Relaxed surfaces of BaRuGa3 (Pm-3m)

Miller indices refer to the conventional cell with roughly a = 4.8 Å. A slab's termination, or an adsorbate's site, needn't be the most stable one. Unless it was free, the lattice is the bulk crystal's, which may come from another functional.

A (100) slab (2 Ba, 6 Ga and 2 Ru atoms), relaxed in RPBE with the first 5 atoms held:
10
Lattice="4.9163 0 0 0 4.9163 0 0 0 23.1744" pbc="T T F"
Ga 2.458 0 10.358
Ga 0 2.458 10.358
Ru 2.458 2.458 10.358
Ba 0 0 12.816
Ga 2.458 2.458 12.816
Ba 0 0 7.75
Ga 2.458 2.458 7.836
Ru 2.458 2.458 15.14
Ga 2.458 0 15.538
Ga 0 2.458 15.538

A (100) slab (2 Ba, 6 Ga and 2 Ru atoms), relaxed in RPBE with the first 5 atoms held:
10
Lattice="4.9163 0 0 0 4.9163 0 0 0 23.1744" pbc="T T F"
Ba 0 0 6.5
Ga 2.458 2.458 6.586
Ga 2.458 0 9.108
Ga 0 2.458 9.108
Ru 2.458 2.458 9.108
Ga 2.458 2.458 11.575
Ba 0 0 11.874
Ru 2.458 2.458 13.921
Ga 2.458 0 14.397
Ga 0 2.458 14.397

A (100) slab (2 Ba, 6 Ga and 2 Ru atoms), relaxed in RPBE with the first 5 atoms held:
10
Lattice="4.9163 0 0 0 4.9163 0 0 0 23.1744" pbc="T T F"
Ga 2.458 0 6.387
Ga 0 2.458 6.387
Ru 2.458 2.458 6.785
Ba 0 0 9.108
Ga 2.458 2.458 9.108
Ru 2.458 2.458 11.569
Ga 2.458 0 11.745
Ga 0 2.458 11.745
Ga 2.458 2.458 14.12
Ba 0 0 14.296

A (100) slab with C added as an adsorbate (4 Ba, 1 C, 12 Ga and 4 Ru atoms), relaxed in RPBE with the first 10 atoms held:
21
Lattice="4.9163 4.9163 0 -4.9163 4.9163 0 0 0 23.1744" pbc="T T F"
Ga 0 2.458 6.387
Ga -2.458 4.916 6.387
Ga 2.458 4.916 6.387
Ga 0 7.374 6.387
Ru -2.458 2.458 6.785
Ru 2.458 2.458 6.785
Ba 0 0 9.108
Ga -2.458 2.458 9.108
Ga 2.458 2.458 9.108
Ba 0 4.916 9.108
Ru -2.415 7.386 11.539
Ru 2.415 7.386 11.539
Ga 0 7.451 11.553
Ga -2.601 4.913 11.72
Ga 2.601 4.913 11.72
Ga 0 2.127 11.986
Ba 0 4.815 13.95
C 0 1.951 14.13
Ga -2.92 6.814 14.144
Ga 2.92 6.814 14.144
Ba 0 8.937 14.611

A (100) slab with O added as an adsorbate (4 Ba, 12 Ga, 1 O and 4 Ru atoms), relaxed in RPBE with the first 10 atoms held:
21
Lattice="4.9163 4.9163 0 -4.9163 4.9163 0 0 0 23.1744" pbc="T T F"
Ga 0 2.458 6.387
Ga -2.458 4.916 6.387
Ga 2.458 4.916 6.387
Ga 0 7.374 6.387
Ru -2.458 2.458 6.785
Ru 2.458 2.458 6.785
Ba 0 0 9.108
Ga -2.458 2.458 9.108
Ga 2.458 2.458 9.108
Ba 0 4.916 9.108
Ru -2.434 7.369 11.544
Ga -0.014 2.492 11.632
Ga 2.36 4.915 11.626
Ru 2.445 7.344 11.562
Ga 0.01 7.299 11.712
Ga -2.333 4.92 11.793
Ga 1.565 2.932 13.884
Ga -1.581 3.286 13.989
Ba 4.649 4.899 14.144
Ba 0.55 5.865 14.924
O 2.364 4.286 14.995

A (100) slab with O added as an adsorbate (4 Ba, 12 Ga, 1 O and 4 Ru atoms), relaxed in RPBE with the first 10 atoms held:
21
Lattice="4.9163 4.9163 0 -4.9163 4.9163 0 0 0 23.1744" pbc="T T F"
Ga 0 2.458 6.387
Ga -2.458 4.916 6.387
Ga 2.458 4.916 6.387
Ga 0 7.374 6.387
Ru -2.458 2.458 6.785
Ru 2.458 2.458 6.785
Ba 0 0 9.108
Ga -2.458 2.458 9.108
Ga 2.458 2.458 9.108
Ba 0 4.916 9.108
Ru -2.436 2.458 11.563
Ga 0 2.458 11.624
Ru 2.436 2.458 11.563
Ga -2.458 4.916 11.725
Ga 2.458 4.916 11.725
Ga 0 7.374 11.98
Ga -2.253 7.374 14.124
Ga 2.253 7.374 14.124
O 0 7.374 14.222
Ba 0 0.148 14.351
Ba 0 4.769 14.351

A (100) slab (4 Ba, 12 Ga and 4 Ru atoms), relaxed in RPBE with the first 10 atoms held:
20
Lattice="4.9163 4.9163 0 -4.9163 4.9163 0 0 0 23.1744" pbc="T T F"
Ga 0 2.458 6.387
Ga -2.458 4.916 6.387
Ga 2.458 4.916 6.387
Ga 0 7.374 6.387
Ru -2.458 2.458 6.785
Ru 2.458 2.458 6.785
Ba 0 0 9.108
Ga -2.458 2.458 9.108
Ga 2.458 2.458 9.108
Ba 0 4.916 9.108
Ru -2.473 2.473 11.56
Ru -2.442 7.389 11.56
Ga -2.451 4.931 11.725
Ga 2.456 4.932 11.73
Ga 0.001 7.38 11.664
Ga 0.001 2.471 11.88
Ga -2.167 2.48 14.107
Ga 2.176 2.487 14.109
Ba 0.002 5.103 14.273
Ba 0.007 9.691 14.269
